Relaxed structures from a DFT study of these cases:
- tetrakis(ethylmethylamido)hafnium adsorbed on a full inhibitor layer of acetylacetone (enol) (bound by Hacac → C5H7O2* + ½ H2; 2.5 per nm²) on bare Ru(0001)
- the reaction [C5H6O2]H* + Hf(NEtMe)4 → [C5H6O2]Hf(NEtMe)3* + HNEtMe (Hf(NEtMe)4 = tetrakis(ethylmethylamido)hafnium) at a full inhibitor layer of acetylacetone (enol) (bound by Hacac → C5H7O2* + ½ H2; 2.5 per nm²) on bare Ru(0001)
- the reaction Hf(NEtMe)4 → C12H31HfN4* + H* (by C-H scission; Hf(NEtMe)4 = tetrakis(ethylmethylamido)hafnium) at a full inhibitor layer of acetylacetone (enol) (bound by Hacac → C5H7O2* + ½ H2; 2.5 per nm²) on bare Ru(0001)
- the reaction Hf(NEtMe)4 → Hf(NEtMe)3* + NEtMe* (Hf(NEtMe)4 = tetrakis(ethylmethylamido)hafnium) at a full inhibitor layer of acetylacetone (enol) (bound by Hacac → C5H7O2* + ½ H2; 2.5 per nm²) on bare Ru(0001)
- tetrakis(ethylmethylamido)hafnium adsorbed on a full inhibitor layer of acetylacetone (enol) (bound by Hacac → C5H7O2* + ½ H2; 2.5 per nm²), less one molecule per cell, on bare Ru(0001)
- the reaction [C5H6O2]H* + Hf(NEtMe)4 → [C5H6O2]Hf(NEtMe)3* + HNEtMe (Hf(NEtMe)4 = tetrakis(ethylmethylamido)hafnium) at a full inhibitor layer of acetylacetone (enol) (bound by Hacac → C5H7O2* + ½ H2; 2.5 per nm²), less one molecule per cell, on bare Ru(0001)
- the reaction Hf(NEtMe)4 → C12H31HfN4* + H* (by C-H scission; Hf(NEtMe)4 = tetrakis(ethylmethylamido)hafnium) at a full inhibitor layer of acetylacetone (enol) (bound by Hacac → C5H7O2* + ½ H2; 2.5 per nm²), less one molecule per cell, on bare Ru(0001)
- the reaction Hf(NEtMe)4 → Hf(NEtMe)3* + NEtMe* (Hf(NEtMe)4 = tetrakis(ethylmethylamido)hafnium) at a full inhibitor layer of acetylacetone (enol) (bound by Hacac → C5H7O2* + ½ H2; 2.5 per nm²), less one molecule per cell, on bare Ru(0001)

They can include metastable forms and reference structures, such as a clean host or a free molecule. Learned potentials proposed many of the starting structures, and made any amorphous part.

A slab (C27H53HfN4O6Ru100), relaxed in r2SCAN+rVV10 with the first 50 atoms held:
191
Lattice="13.485 0 0 -6.7425 11.6784 0 0 0 30" pbc="T T F"
Ru 0 1.557 6
Ru 2.697 1.557 6
Ru 5.394 1.557 6
Ru 8.091 1.557 6
Ru 10.788 1.557 6
Ru -1.349 3.893 6
Ru 1.348 3.893 6
Ru 4.045 3.893 6
Ru 6.742 3.893 6
Ru 9.439 3.893 6
Ru -2.697 6.229 6
Ru 0 6.229 6
Ru 2.697 6.229 6
Ru 5.394 6.229 6
Ru 8.091 6.229 6
Ru -4.046 8.564 6
Ru -1.349 8.564 6
Ru 1.348 8.564 6
Ru 4.045 8.564 6
Ru 6.742 8.564 6
Ru -5.394 10.9 6
Ru -2.697 10.9 6
Ru 0 10.9 6
Ru 2.697 10.9 6
Ru 5.394 10.9 6
Ru 1.348 0.779 8.126
Ru 4.045 0.779 8.126
Ru 6.742 0.779 8.126
Ru 9.439 0.779 8.126
Ru 12.136 0.779 8.126
Ru 0 3.114 8.126
Ru 2.697 3.114 8.126
Ru 5.394 3.114 8.126
Ru 8.091 3.114 8.126
Ru 10.788 3.114 8.126
Ru -1.349 5.45 8.126
Ru 1.348 5.45 8.126
Ru 4.045 5.45 8.126
Ru 6.742 5.45 8.126
Ru 9.439 5.45 8.126
Ru -2.697 7.786 8.126
Ru 0 7.786 8.126
Ru 2.697 7.786 8.126
Ru 5.394 7.786 8.126
Ru 8.091 7.786 8.126
Ru -4.046 10.121 8.126
Ru -1.349 10.121 8.126
Ru 1.348 10.121 8.126
Ru 4.045 10.121 8.126
Ru 6.742 10.121 8.126
Ru -1.345 3.894 10.247
Ru 1.356 3.896 10.237
Ru 4.041 3.895 10.242
Ru 2.707 6.22 10.248
Ru 5.395 6.226 10.24
Ru -1.352 8.567 10.247
Ru 1.352 8.572 10.247
Ru -2.703 10.903 10.247
Ru 0.012 10.912 10.241
Ru 2.715 10.904 10.227
Ru 0.001 1.553 10.254
Ru 2.693 1.555 10.253
Ru 5.392 1.564 10.252
Ru 8.099 1.552 10.263
Ru 10.788 1.551 10.255
Ru 6.746 3.893 10.252
Ru 9.438 3.898 10.257
Ru -2.709 6.228 10.252
Ru 0.008 6.218 10.259
Ru 8.093 6.239 10.261
Ru -4.052 8.559 10.254
Ru 4.045 8.557 10.273
Ru 6.742 8.565 10.283
Ru -5.4 10.903 10.254
Ru 5.382 10.905 10.257
Ru 1.329 0.811 12.305
Ru 4.039 0.799 12.291
Ru 6.697 0.782 12.29
Ru 12.155 0.78 12.291
Ru 0.002 3.096 12.28
Ru 2.707 3.092 12.273
Ru 5.377 3.105 12.266
Ru 8.086 3.112 12.322
Ru 10.841 3.107 12.278
Ru -1.332 5.431 12.272
Ru 6.747 5.422 12.277
Ru -2.654 7.779 12.298
Ru -0.012 7.786 12.252
Ru 2.673 7.808 12.305
Ru 5.371 7.769 12.327
Ru -4.031 10.138 12.29
Ru -1.35 10.129 12.257
Ru 1.308 10.1 12.318
Ru 4.061 10.131 12.29
Ru 6.693 10.152 12.321
Ru 9.476 5.427 12.357
Ru 1.302 5.453 12.372
Ru 8.067 7.809 12.411
Ru 9.497 0.808 12.472
Ru 4.095 5.373 12.456
H 6.647 10.623 14.335
O 6.768 0.64 14.393
H 1.563 0.875 14.43
C 4.814 5.829 14.445
O 2.57 7.563 14.409
O -2.791 7.742 14.423
C 8.176 9.023 14.411
O -4.144 9.8 14.441
C 1.04 11.456 14.441
H 3.995 0.263 14.474
C 9.379 1.723 14.464
O 8.278 2.624 14.513
C 3.467 5.363 14.54
C 9.767 5.551 14.529
C 2.322 6.25 14.46
C -3.882 6.968 14.47
O 5.047 7.234 14.531
H -3.391 9.092 14.52
C 0.78 10.055 14.451
C 9.119 0.32 14.566
H 7.478 2 14.577
H 6.872 5.096 14.569
C 0.991 5.762 14.553
H 4.103 7.611 14.596
C 8.312 7.615 14.568
H 10.999 3.167 14.665
H -0.255 9.793 14.691
H 0.234 6.498 14.822
H 2.276 2.415 14.883
H 3.299 4.372 14.949
H -2.722 5.258 14.853
H 1.518 9.395 14.897
H 0.85 4.782 14.997
H 8.971 4.973 14.989
H 7.486 7.075 15.008
C 7.008 9.765 14.963
H 3.139 11.357 14.995
H 5.636 3.987 15.146
C 5.908 5.043 15.103
H 11.353 1.534 15.223
C 10.571 2.289 15.169
H 6.173 9.097 15.158
C 1.83 1.509 15.339
H 4.46 1.793 15.254
H -0.104 2.416 15.372
C 4.071 0.786 15.467
H 7.319 10.266 15.891
H 4.823 0.239 16.037
N 2.796 0.826 16.131
C 0.553 1.876 16.057
H 6.079 5.415 16.122
H 10.285 2.602 16.182
H 0.022 0.985 16.401
H -1.611 9.635 16.619
H -3.35 9.447 16.719
H 0.759 2.515 16.922
H 5.269 11.25 16.88
H -2.286 7.3 17.118
H 3.051 3.266 17.205
C -2.432 9.439 17.33
H 6.758 8.744 17.657
H 4.62 2.743 17.816
C -2.249 8.044 17.917
H 4.856 9.911 17.949
C 5.124 10.968 17.925
Hf 2.589 -0.001 18.009
C 3.742 3.354 18.044
H 4.059 4.395 18.119
H -5.023 8.702 18.091
N -2.525 10.52 18.302
N -5.892 10.603 18.29
H 4.274 11.533 18.314
H -1.282 7.951 18.414
C 7.504 9.156 18.351
H -0.441 10.813 18.466
H -3.028 7.818 18.648
H -0.197 0.657 18.787
C 6.374 11.252 18.759
C -1.333 10.697 19.101
N 2.689 1.519 19.35
C 3.096 2.91 19.345
H 7.237 8.809 19.361
H 2.228 3.556 19.563
H -1.429 11.594 19.715
H -1.146 9.85 19.773
H 6.169 10.949 19.801
H 3.805 3.078 20.172
H 1.914 0.057 20.665
C 2.212 1.113 20.664
H 1.336 1.697 20.983
H 2.99 1.234 21.431

A slab (C15H21O6Ru100), relaxed in r2SCAN+rVV10 with the first 50 atoms held:
142
Lattice="13.485 0 0 -6.7425 11.6784 0 0 0 25" pbc="T T F"
Ru 0 1.557 6
Ru 2.697 1.557 6
Ru 5.394 1.557 6
Ru 8.091 1.557 6
Ru 10.788 1.557 6
Ru -1.349 3.893 6
Ru 1.348 3.893 6
Ru 4.045 3.893 6
Ru 6.742 3.893 6
Ru 9.439 3.893 6
Ru -2.697 6.229 6
Ru 0 6.229 6
Ru 2.697 6.229 6
Ru 5.394 6.229 6
Ru 8.091 6.229 6
Ru -4.046 8.564 6
Ru -1.349 8.564 6
Ru 1.348 8.564 6
Ru 4.045 8.564 6
Ru 6.742 8.564 6
Ru -5.394 10.9 6
Ru -2.697 10.9 6
Ru 0 10.9 6
Ru 2.697 10.9 6
Ru 5.394 10.9 6
Ru 1.348 0.779 8.126
Ru 4.045 0.779 8.126
Ru 6.742 0.779 8.126
Ru 9.439 0.779 8.126
Ru 12.136 0.779 8.126
Ru 0 3.114 8.126
Ru 2.697 3.114 8.126
Ru 5.394 3.114 8.126
Ru 8.091 3.114 8.126
Ru 10.788 3.114 8.126
Ru -1.349 5.45 8.126
Ru 1.348 5.45 8.126
Ru 4.045 5.45 8.126
Ru 6.742 5.45 8.126
Ru 9.439 5.45 8.126
Ru -2.697 7.786 8.126
Ru 0 7.786 8.126
Ru 2.697 7.786 8.126
Ru 5.394 7.786 8.126
Ru 8.091 7.786 8.126
Ru -4.046 10.121 8.126
Ru -1.349 10.121 8.126
Ru 1.348 10.121 8.126
Ru 4.045 10.121 8.126
Ru 6.742 10.121 8.126
Ru 5.391 1.561 10.25
Ru -1.345 3.893 10.247
Ru 1.353 3.897 10.241
Ru 4.044 3.896 10.243
Ru 2.707 6.22 10.246
Ru 5.396 6.226 10.238
Ru -1.353 8.569 10.247
Ru 1.352 8.573 10.247
Ru -2.704 10.904 10.249
Ru 0.012 10.913 10.242
Ru 2.714 10.904 10.226
Ru 0.003 1.555 10.253
Ru 2.693 1.554 10.252
Ru 8.099 1.551 10.261
Ru 10.787 1.552 10.252
Ru 6.748 3.894 10.25
Ru 9.439 3.898 10.257
Ru -2.709 6.229 10.251
Ru 0.008 6.218 10.258
Ru 8.091 6.241 10.263
Ru -4.053 8.56 10.258
Ru 4.044 8.558 10.273
Ru 6.743 8.567 10.28
Ru -5.399 10.899 10.251
Ru 5.383 10.904 10.259
Ru 1.337 0.806 12.292
Ru 4.015 0.812 12.282
Ru 6.69 0.781 12.295
Ru 12.168 0.773 12.292
Ru 0.016 3.083 12.287
Ru 2.704 3.068 12.282
Ru 5.373 3.093 12.267
Ru 8.089 3.109 12.32
Ru 10.839 3.105 12.278
Ru -1.332 5.433 12.271
Ru 6.746 5.424 12.279
Ru -2.655 7.78 12.296
Ru -0.012 7.789 12.252
Ru 2.673 7.806 12.303
Ru 5.376 7.772 12.329
Ru -1.354 10.138 12.261
Ru 1.306 10.101 12.316
Ru 4.069 10.13 12.29
Ru -4.032 10.153 12.314
Ru 6.695 10.157 12.309
Ru 4.087 5.375 12.432
Ru 9.477 5.425 12.35
Ru 1.3 5.455 12.361
Ru 8.067 7.825 12.419
Ru 9.495 0.803 12.462
O 6.768 0.653 14.4
C 4.806 5.809 14.431
C 2.316 6.235 14.447
O 2.568 7.547 14.402
O -2.758 7.723 14.411
C 0.777 10.066 14.446
C 1.037 11.469 14.442
C 9.394 1.724 14.457
O 8.295 2.626 14.505
H 6.87 5.083 14.529
C 3.459 5.343 14.52
C 9.79 5.538 14.515
C 0.984 5.751 14.54
C -3.848 6.957 14.463
O 5.044 7.21 14.526
C 8.21 9.013 14.471
O -4.118 9.796 14.479
H 6.766 10.646 14.549
C 9.122 0.325 14.562
H 7.492 2.004 14.58
H 11.024 3.167 14.606
H 4.102 7.592 14.596
C 8.347 7.604 14.575
H -3.361 9.106 14.555
H -0.254 9.808 14.702
H -2.699 5.239 14.835
H 0.232 6.488 14.815
H 3.286 4.344 14.908
H 1.518 9.408 14.89
H 0.84 4.768 14.978
H 8.994 4.965 14.982
H 7.525 7.054 15.009
H 3.14 11.355 14.984
C 10.601 2.299 15.134
H 5.64 3.955 15.092
C 5.906 5.014 15.066
C 7.06 9.733 15.1
H 11.39 1.55 15.198
H 6.2 9.079 15.204
H 10.326 2.642 16.139
H 6.086 5.369 16.089
H 7.383 10.087 16.087

A slab (C27H53HfN4O6Ru100), relaxed in r2SCAN+rVV10 with the first 50 atoms held:
191
Lattice="13.485 0 0 -6.7425 11.6784 0 0 0 30" pbc="T T F"
Ru 0 1.557 6
Ru 2.697 1.557 6
Ru 5.394 1.557 6
Ru 8.091 1.557 6
Ru 10.788 1.557 6
Ru -1.349 3.893 6
Ru 1.348 3.893 6
Ru 4.045 3.893 6
Ru 6.742 3.893 6
Ru 9.439 3.893 6
Ru -2.697 6.229 6
Ru 0 6.229 6
Ru 2.697 6.229 6
Ru 5.394 6.229 6
Ru 8.091 6.229 6
Ru -4.046 8.564 6
Ru -1.349 8.564 6
Ru 1.348 8.564 6
Ru 4.045 8.564 6
Ru 6.742 8.564 6
Ru -5.394 10.9 6
Ru -2.697 10.9 6
Ru 0 10.9 6
Ru 2.697 10.9 6
Ru 5.394 10.9 6
Ru 1.348 0.779 8.126
Ru 4.045 0.779 8.126
Ru 6.742 0.779 8.126
Ru 9.439 0.779 8.126
Ru 12.136 0.779 8.126
Ru 0 3.114 8.126
Ru 2.697 3.114 8.126
Ru 5.394 3.114 8.126
Ru 8.091 3.114 8.126
Ru 10.788 3.114 8.126
Ru -1.349 5.45 8.126
Ru 1.348 5.45 8.126
Ru 4.045 5.45 8.126
Ru 6.742 5.45 8.126
Ru 9.439 5.45 8.126
Ru -2.697 7.786 8.126
Ru 0 7.786 8.126
Ru 2.697 7.786 8.126
Ru 5.394 7.786 8.126
Ru 8.091 7.786 8.126
Ru -4.046 10.121 8.126
Ru -1.349 10.121 8.126
Ru 1.348 10.121 8.126
Ru 4.045 10.121 8.126
Ru 6.742 10.121 8.126
Ru 5.397 1.561 10.247
Ru 10.784 1.552 10.249
Ru -1.349 3.895 10.24
Ru 1.353 3.899 10.241
Ru 4.049 3.894 10.236
Ru 2.707 6.222 10.243
Ru 5.4 6.224 10.236
Ru -1.354 8.57 10.246
Ru 1.353 8.571 10.247
Ru -5.397 10.896 10.247
Ru -2.705 10.9 10.249
Ru 0.012 10.91 10.241
Ru 2.712 10.904 10.226
Ru 8.101 1.549 10.262
Ru 0.002 1.558 10.254
Ru 2.694 1.559 10.251
Ru 6.748 3.895 10.252
Ru 9.438 3.898 10.257
Ru -2.714 6.232 10.252
Ru 0.006 6.22 10.254
Ru 8.091 6.242 10.258
Ru -4.056 8.559 10.263
Ru 4.042 8.556 10.277
Ru 6.745 8.565 10.279
Ru 5.381 10.901 10.256
Ru -0.015 7.791 12.25
Ru 1.333 0.787 12.31
Ru 4.03 0.802 12.285
Ru 6.699 0.774 12.294
Ru 12.161 0.761 12.291
Ru -0.016 3.095 12.301
Ru 2.717 3.083 12.292
Ru 5.392 3.098 12.264
Ru 8.086 3.111 12.324
Ru 10.838 3.105 12.271
Ru -1.331 5.432 12.267
Ru 6.75 5.427 12.274
Ru -2.656 7.782 12.303
Ru 2.674 7.801 12.307
Ru 5.379 7.769 12.332
Ru -4.036 10.148 12.318
Ru -1.358 10.133 12.257
Ru 1.308 10.096 12.324
Ru 4.074 10.128 12.293
Ru 6.691 10.154 12.294
Ru 4.098 5.37 12.43
Ru 9.479 5.42 12.353
Ru 1.296 5.468 12.366
Ru 9.504 0.81 12.475
Ru 8.053 7.847 12.469
H 1.343 2.371 13.368
O 6.795 0.609 14.405
C 4.778 5.76 14.432
C 2.283 6.206 14.432
O 2.551 7.518 14.407
O -2.761 7.704 14.424
C 1.072 11.426 14.443
H 4.347 1.528 14.458
C 9.41 1.701 14.463
O 8.307 2.605 14.535
C 3.419 5.303 14.488
C 9.825 5.498 14.515
C 0.949 5.736 14.548
C -3.838 6.913 14.472
C 8.17 8.942 14.47
O -4.151 9.751 14.503
C 0.817 10.026 14.467
C 9.147 0.296 14.562
H 7.51 1.979 14.574
O 5.027 7.156 14.572
H 4.089 7.548 14.609
C 8.347 7.532 14.595
H -3.39 9.059 14.56
H 11.025 3.144 14.711
H 6.83 5.036 14.654
H -0.211 9.755 14.717
H 6.755 10.572 14.738
H -2.654 5.211 14.818
H 0.198 6.473 14.826
H 1.766 0.485 14.912
H 3.233 4.299 14.866
H 1.568 9.371 14.896
H 0.797 4.742 14.96
H 9.041 4.907 14.98
H 7.543 6.962 15.041
H 3.174 11.329 14.974
H 5.572 3.881 15.056
C 5.836 4.942 15.115
H -2.781 11.577 15.098
H 11.388 1.495 15.207
C 10.603 2.251 15.186
C 7.048 9.62 15.202
H 6.175 8.975 15.254
C 4.171 0.93 15.388
H 0.09 2.326 15.438
C 1.866 1.234 15.702
H 5.094 0.955 15.961
N 3.062 1.529 16.12
H 10.316 2.523 16.212
H 5.923 5.245 16.169
H 7.397 9.845 16.222
C 0.638 1.837 16.253
H -0.028 1.061 16.647
H 3.616 6.36 16.82
H 7.076 1.442 16.948
H 0.848 2.559 17.042
H 6.283 2.991 17.201
H 2.027 6.909 17.348
H 0.3 10.96 17.522
H 1.998 4.526 17.62
H -1.395 10.493 17.635
C 6.64 2.088 17.72
C 2.956 6.445 17.683
Hf 3.779 2.297 18.054
C -0.508 10.743 18.223
C 2.676 5.075 18.29
H 7.445 2.414 18.392
H 3.424 7.111 18.409
H -3.833 11.382 18.367
N 5.556 1.453 18.458
N 3.867 4.254 18.513
H 5.35 5.764 18.701
H -0.22 9.859 18.796
H -5.526 11.532 18.819
C 2.237 0.096 19.142
C 5.951 0.241 19.155
H 2.133 5.21 19.241
N 2.444 1.525 19.327
H 0.009 2.902 19.287
C 4.911 4.93 19.26
H 5.711 4.228 19.502
H 6.84 0.446 19.769
H -1.594 11.65 19.849
H -0.269 1.267 19.898
C 0.184 2.232 20.131
H -4.295 11.215 20.063
H 4.522 5.334 20.206
C 1.677 2.104 20.417
H 2.089 3.093 20.632
H -0.335 2.64 21
H 1.825 1.497 21.323

A slab (C27H53HfN4O6Ru100), relaxed in r2SCAN+rVV10 with the first 50 atoms held:
191
Lattice="13.485 0 0 -6.7425 11.6784 0 0 0 30" pbc="T T F"
Ru 0 1.557 6
Ru 2.697 1.557 6
Ru 5.394 1.557 6
Ru 8.091 1.557 6
Ru 10.788 1.557 6
Ru -1.349 3.893 6
Ru 1.348 3.893 6
Ru 4.045 3.893 6
Ru 6.742 3.893 6
Ru 9.439 3.893 6
Ru -2.697 6.229 6
Ru 0 6.229 6
Ru 2.697 6.229 6
Ru 5.394 6.229 6
Ru 8.091 6.229 6
Ru -4.046 8.564 6
Ru -1.349 8.564 6
Ru 1.348 8.564 6
Ru 4.045 8.564 6
Ru 6.742 8.564 6
Ru -5.394 10.9 6
Ru -2.697 10.9 6
Ru 0 10.9 6
Ru 2.697 10.9 6
Ru 5.394 10.9 6
Ru 1.348 0.779 8.126
Ru 4.045 0.779 8.126
Ru 6.742 0.779 8.126
Ru 9.439 0.779 8.126
Ru 12.136 0.779 8.126
Ru 0 3.114 8.126
Ru 2.697 3.114 8.126
Ru 5.394 3.114 8.126
Ru 8.091 3.114 8.126
Ru 10.788 3.114 8.126
Ru -1.349 5.45 8.126
Ru 1.348 5.45 8.126
Ru 4.045 5.45 8.126
Ru 6.742 5.45 8.126
Ru 9.439 5.45 8.126
Ru -2.697 7.786 8.126
Ru 0 7.786 8.126
Ru 2.697 7.786 8.126
Ru 5.394 7.786 8.126
Ru 8.091 7.786 8.126
Ru -4.046 10.121 8.126
Ru -1.349 10.121 8.126
Ru 1.348 10.121 8.126
Ru 4.045 10.121 8.126
Ru 6.742 10.121 8.126
Ru 5.395 1.562 10.246
Ru 10.785 1.552 10.248
Ru -1.351 3.896 10.238
Ru 1.352 3.899 10.239
Ru 4.048 3.895 10.24
Ru 2.708 6.221 10.246
Ru 5.398 6.224 10.238
Ru -1.353 8.57 10.245
Ru 1.353 8.571 10.247
Ru -5.395 10.897 10.246
Ru -2.704 10.9 10.247
Ru 0.011 10.911 10.242
Ru 2.712 10.905 10.227
Ru 8.1 1.55 10.262
Ru 0.003 1.558 10.252
Ru 2.693 1.557 10.251
Ru 6.747 3.894 10.252
Ru 9.438 3.897 10.256
Ru -2.712 6.231 10.251
Ru 0.007 6.219 10.253
Ru 8.091 6.242 10.258
Ru -4.054 8.56 10.262
Ru 4.043 8.556 10.276
Ru 6.746 8.565 10.279
Ru 5.382 10.902 10.255
Ru -0.014 7.79 12.25
Ru 1.338 0.78 12.312
Ru 4.029 0.8 12.28
Ru 6.693 0.777 12.301
Ru 12.164 0.761 12.29
Ru -0.014 3.097 12.299
Ru 2.724 3.082 12.294
Ru 5.379 3.092 12.269
Ru 8.085 3.111 12.322
Ru 10.836 3.106 12.271
Ru -1.329 5.431 12.266
Ru 6.748 5.425 12.276
Ru -2.651 7.778 12.302
Ru 2.676 7.805 12.307
Ru 5.379 7.771 12.33
Ru -1.361 10.137 12.258
Ru 1.311 10.099 12.319
Ru 4.074 10.131 12.29
Ru -4.027 10.151 12.322
Ru 6.692 10.157 12.294
Ru 4.095 5.373 12.446
Ru 9.479 5.419 12.351
Ru 1.3 5.469 12.362
Ru 9.505 0.81 12.472
Ru 8.058 7.844 12.457
H 1.32 2.362 13.35
O 6.807 0.634 14.419
C 4.805 5.794 14.438
O 2.573 7.546 14.414
O -2.763 7.677 14.426
C 1.085 11.454 14.449
C 9.418 1.727 14.456
O 8.311 2.623 14.525
C 3.451 5.337 14.523
C 9.802 5.483 14.515
C 0.977 5.761 14.545
C 2.312 6.235 14.454
C -3.852 6.898 14.46
C 8.185 8.944 14.452
O -4.131 9.738 14.507
C 0.84 10.051 14.461
C 9.16 0.323 14.565
H 7.517 1.991 14.581
H 6.86 5.058 14.598
O 5.049 7.194 14.552
C 8.34 7.533 14.583
H 4.108 7.579 14.603
H -3.38 9.038 14.556
H 6.768 10.583 14.628
H 11.067 3.15 14.654
H -0.189 9.769 14.694
H -2.68 5.192 14.821
H 0.225 6.5 14.816
H 3.271 4.338 14.911
H 1.59 9.398 14.896
H -2.421 11.435 14.885
H 4.421 1.511 15.046
H 2.309 1.959 15.019
H 0.819 4.771 14.963
H 9.013 4.897 14.978
H 7.527 6.973 15.025
H 3.189 11.358 14.977
H 5.614 3.93 15.098
C 5.884 4.989 15.104
C 7.057 9.651 15.139
H 11.384 1.522 15.234
C 10.615 2.29 15.166
H 6.186 9.008 15.23
H 0.02 1.127 15.546
C 4.29 0.581 15.61
C 2.076 1.312 15.867
H 6.023 5.328 16.141
H 7.403 9.947 16.139
H 10.321 2.62 16.172
H 5.131 0.482 16.298
N 3.016 0.554 16.329
C 0.695 1.344 16.382
H -1.583 8.498 16.358
H 0.438 2.357 16.713
H -1.075 10.111 16.846
H -2.756 6.68 17.071
H 0.528 0.638 17.196
H 9.103 7.329 17.231
C -1.413 9.142 17.227
H 4.622 2.792 17.254
C -3.514 6.98 17.795
H -0.584 8.723 17.814
N -2.607 9.297 18.052
H 7.842 9.343 18.183
Hf -3.451 11.11 18.193
C 4.713 3.071 18.305
H 4.226 4.038 18.441
H 9.68 6.094 18.363
H 5.773 3.196 18.53
C -3.003 8.069 18.73
H 6.473 10.343 18.653
H 6.672 1.08 18.771
H 2.989 1.991 18.984
C 7.444 9.964 18.996
N 4.607 0.671 19.056
C 4.07 2.02 19.206
H -2.143 7.688 19.301
N -5.104 11.022 19.342
C 5.996 0.529 19.436
H -0.461 11.155 19.402
H 0.316 1.792 19.513
H -3.776 8.316 19.465
H 7.266 9.295 19.85
H 12.664 0.515 19.952
C 0.07 1.053 20.278
H 4.143 2.334 20.259
C 1.245 0.109 20.514
H 6.166 0.893 20.459
H 2.11 0.687 20.854
H -0.182 1.585 21.197
H -5.746 11.093 21.331
